Relaxed point defects in La2Sr5Pd17 (Cmm2)

Each is one defect in a periodic cell, named by the atoms that it adds and removes. Nearby atoms may have rearranged, and its site needn't be the most stable one. Unless it was free, the lattice is the bulk crystal's, which may come from another functional.

One Pd vacancy (La4Pd33Sr10), relaxed in r2SCAN:
47
Lattice="0 11.0183 0 -5.5224 -5.5092 -7.7912 0 -22.0367 15.5823" pbc="T T T"
Pd -4.124 -5.509 -2.924
Pd -4.16 0 -2.929
Pd -2.806 -1.364 -0.953
Pd -2.806 1.364 -0.953
Pd -2.768 -6.868 -0.939
Pd -2.768 -4.151 -0.939
Pd -4.142 -13.771 1.018
Pd -4.142 -8.266 1.018
Pd -1.4 -2.795 1.049
Pd -1.4 2.795 1.049
La -2.321 0 1.641
La -3.07 -5.509 1.739
Pd 0 -4.161 2.943
Pd 0 -1.396 2.936
Pd 0 1.396 2.936
Pd 0 4.161 2.943
Sr -2.803 -13.733 3.943
Sr -2.803 -8.304 3.943
Pd -4.076 -16.528 4.813
Pd -4.152 -11.018 4.865
Pd -1.398 -11.018 4.867
Pd -1.363 -5.509 4.862
Sr 0 -8.493 6.018
Sr 0 -2.525 6.018
Pd -2.717 -15.163 6.838
Pd -2.717 -6.874 6.838
Pd -2.754 -12.377 6.852
Pd -2.754 -9.66 6.852
Sr 0 -5.509 7.84
Pd 0 -11.018 7.894
Pd -4.122 -24.751 8.84
Pd -4.122 -19.323 8.84
Pd -1.38 -13.775 8.809
Pd -1.38 -8.261 8.809
La -3.201 -16.528 9.433
La -2.453 -11.018 9.53
Pd 0 -15.175 10.732
Pd 0 -12.396 10.705
Pd 0 -9.641 10.705
Pd 0 -6.861 10.732
Sr -2.72 -19.242 11.735
Sr -2.72 -13.813 11.735
Pd -1.447 -22.037 12.604
Pd -1.371 -16.528 12.656
Sr 0 -19.677 13.927
Sr 0 -13.378 13.927
Sr 0 -16.528 15.517
